Relaxed structures: Fm-3m HfN(100) on F-43m GaN(100)

2 cells of HfN(100) on 2 of GaN(100), with [010] along [001]; the film is strained by −0.4% and −0.4% in the plane and +0.4% along its normal. The learned potential PET-MAD placed the film on the substrate, for up to three pairs of terminations. DFT then relaxed up to 6 Å on each side of the interface, with the rest of the substrate held and the rest of the film rigid, and the same atoms of each slab alone.

The interface (18 Ga, 12 Hf and 30 N atoms), relaxed in r2SCAN+rVV10:
60
Lattice="3.1795 3.1795 0 -3.1795 3.1795 0 0 0 48" pbc="T T F"
N -0.064 1.591 7.277
Ga 0.005 0.264 8.488
Ga 0.005 2.916 8.493
N -1.59 3.185 9.595
N 1.591 3.177 9.596
Ga -1.572 4.77 10.733
Ga 1.573 4.77 10.728
N 0 1.59 11.836
N 0.001 4.77 11.85
Ga 0 0 12.97
Ga 0 3.179 12.97
N -1.59 3.18 14.094
N 1.59 3.18 14.094
Ga -1.59 1.59 15.218
Ga 1.59 1.59 15.218
N 0 1.59 16.342
N 0 4.769 16.342
Ga 0 0 17.466
Ga 0 3.179 17.466
N -1.59 3.18 18.59
N 1.59 3.18 18.59
Ga -1.59 1.59 19.715
Ga 1.59 1.59 19.715
N 0 1.59 20.839
N 0 4.769 20.839
Ga 0.003 3.179 21.959
Ga 3.176 3.179 21.959
N -1.59 3.179 23.067
N 1.589 3.179 23.085
Ga -1.59 1.603 24.197
Ga -1.59 4.756 24.197
N -0.001 1.589 25.308
N -0.001 4.769 25.308
Ga 0.074 3.179 26.447
Ga 3.104 3.179 26.447
N -1.59 3.182 27.494
Hf -1.59 1.651 29.088
Hf -1.59 4.727 29.082
N 0.073 3.191 29.49
N 3.105 3.191 29.49
N -1.59 1.62 31.517
N -1.59 4.761 31.517
Hf 0.012 3.19 31.609
Hf 3.166 3.19 31.609
N 0.009 0.01 33.925
Hf -1.59 1.595 33.868
Hf 1.589 1.605 33.868
N -0.009 3.19 33.925
Hf 0 0.01 36.141
N -1.59 1.6 36.141
N 1.589 1.6 36.141
Hf 0 3.19 36.141
N 0.003 0.01 38.414
Hf -1.588 1.599 38.395
Hf 1.591 1.599 38.395
N 0.003 3.189 38.414
Hf 0.005 0.01 40.556
Hf 0.005 3.189 40.556
N -1.584 1.6 40.762
N 1.596 1.6 40.762

The strained slab of Fm-3m HfN(100) alone (12 Hf and 12 N atoms), relaxed in r2SCAN+rVV10:
24
Lattice="3.1795 3.1795 0 -3.1795 3.1795 0 0 0 25.6" pbc="T T F"
N 0.003 0.009 7.114
N 0.003 3.188 7.114
Hf -1.587 1.598 7.288
Hf 1.592 1.598 7.288
N -1.587 1.599 9.379
N 1.593 1.599 9.379
Hf 0.003 0.009 9.487
Hf 0.003 3.189 9.487
Hf -1.587 1.599 11.625
Hf 1.592 1.599 11.625
N 0.003 0.01 11.744
N 0.003 3.189 11.744
Hf 0.003 0.01 13.925
N -1.587 1.6 13.925
N 1.593 1.6 13.925
Hf 0.003 3.189 13.925
N 0.007 0.009 16.198
Hf -1.585 1.598 16.179
Hf 1.595 1.598 16.179
N 0.007 3.189 16.198
Hf 0.008 0.01 18.34
Hf 0.008 3.189 18.34
N -1.58 1.599 18.546
N 1.599 1.599 18.546

The interface (18 Ga, 12 Hf and 30 N atoms), relaxed in r2SCAN+rVV10:
60
Lattice="3.1795 3.1795 0 -3.1795 3.1795 0 0 0 46.08" pbc="T T F"
Ga -1.588 4.769 6.853
N -0.079 1.592 7.415
N 0.078 4.771 7.421
Ga -0.001 0.003 8.547
Ga 0.001 3.18 8.547
N -1.589 3.177 9.675
N 1.59 3.185 9.676
Ga -1.589 1.591 10.798
Ga 1.59 1.591 10.797
N 0 1.59 11.916
N 0 4.769 11.916
Ga 0 0 13.04
Ga 0 3.179 13.04
N -1.59 3.18 14.164
N 1.59 3.18 14.164
Ga -1.59 1.59 15.289
Ga 1.59 1.59 15.289
N 0 1.59 16.413
N 0 4.769 16.413
Ga 0 0 17.537
Ga 0 3.179 17.537
N -1.59 3.18 18.661
N 1.59 3.18 18.661
Ga -1.59 1.59 19.785
Ga 1.59 1.59 19.785
N 0 1.59 20.909
N 0 4.769 20.909
Ga 0.023 3.179 22.02
Ga 3.157 3.179 22.023
N -1.592 3.18 23.119
N 1.587 3.179 23.179
Ga -1.569 1.681 24.296
Ga -1.569 4.678 24.296
N -0.049 1.544 25.496
N -0.049 4.815 25.496
Ga 0.779 3.18 25.902
Hf -0.369 1.548 27.813
N 1.205 3.18 27.824
Hf -0.37 4.811 27.813
N -1.942 3.18 27.909
N -0.375 1.583 30.017
N -0.375 4.776 30.017
Hf -1.953 3.18 30.15
Hf 1.211 3.18 30.137
Hf -0.363 1.586 32.312
Hf -0.363 4.772 32.312
N -1.952 3.179 32.413
N 1.226 3.179 32.404
N -0.358 1.589 34.604
Hf -1.947 3.179 34.604
Hf 1.232 3.179 34.604
N -0.358 4.769 34.604
Hf -0.356 1.588 36.857
N -1.944 3.178 36.876
N 1.236 3.178 36.876
Hf -0.356 4.768 36.857
Hf -1.943 3.179 39.019
Hf 1.237 3.179 39.019
N -0.351 1.589 39.225
N -0.351 4.768 39.225
